Relaxed crystal structures

PbCdO3 (Pnma), relaxed in r2SCAN:
{"group": "Pnma", "cell": {"a": 5.763, "b": 8.223, "c": 5.644}, "sites": [["Pb", "4a", 0, 0, 0], ["Cd", "4c", 0.0494, 0.25, 0.4901], ["O", "4c", 0.4246, 0.25, 0.6275], ["O", "8d", 0.1882, 0.5698, 0.684]]}

SrMnO3 (P63/mmc), relaxed in r2SCAN:
{"group": "P6_3/mmc", "cell": {"a": 5.452, "c": 4.754}, "sites": [["Sr", "2d", "1/3", "2/3", 0.75], ["Mn", "2a", 0, 0, 0], ["O", "6h", 0.1553, 0.3106, 0.25]]}

RbRuO3 (P63/mmc), relaxed in r2SCAN:
{"group": "P6_3/mmc", "cell": {"a": 6.103, "c": 5.067}, "sites": [["Rb", "2d", "1/3", "2/3", 0.75], ["Ru", "2a", 0, 0, 0], ["O", "6h", 0.1409, 0.2818, 0.25]]}

RbRuO3 (P-6m2), no spin, relaxed in r2SCAN:
{"group": "P-6m2", "cell": {"a": 6.083, "c": 5.038}, "sites": [["Rb", "1a", 0, 0, 0], ["Rb", "1d", "1/3", "2/3", 0.5], ["Ru", "2i", "2/3", "1/3", 0.2368], ["O", "3j", 0.5201, 0.4799, 0], ["O", "3k", 0.8014, 0.1986, 0.5]]}

CsRuO3 (P-6m2), relaxed in r2SCAN:
{"group": "P-6m2", "cell": {"a": 6.408, "c": 5.065}, "sites": [["Cs", "1a", 0, 0, 0], ["Cs", "1d", "1/3", "2/3", 0.5], ["Ru", "2i", "2/3", "1/3", 0.2388], ["O", "3j", 0.5284, 0.4716, 0], ["O", "3k", 0.7964, 0.2036, 0.5]]}

CsMnO3 (Pbcm), relaxed in r2SCAN:
{"group": "Pbcm", "cell": {"a": 5.475, "b": 12.512, "c": 5.514}, "sites": [["Cs", "4d", 0.899, 0.4008, 0.25], ["Mn", "4d", 0.4384, 0.1727, 0.25], ["O", "4d", 0.1432, 0.1562, 0.25], ["O", "4d", 0.5826, 0.0602, 0.25], ["O", "4c", 0.5357, 0.25, 0]]}

PbMnO3 (Pnma), relaxed in r2SCAN:
{"group": "Pnma", "cell": {"a": 4.902, "b": 5.662, "c": 9.395}, "sites": [["Pb", "4c", 0.2327, 0.25, 0.0789], ["Mn", "4c", 0.39, 0.25, 0.7491], ["O", "4c", 0.1358, 0.25, 0.5979], ["O", "8d", 0.1327, 0.0308, 0.8322]]}
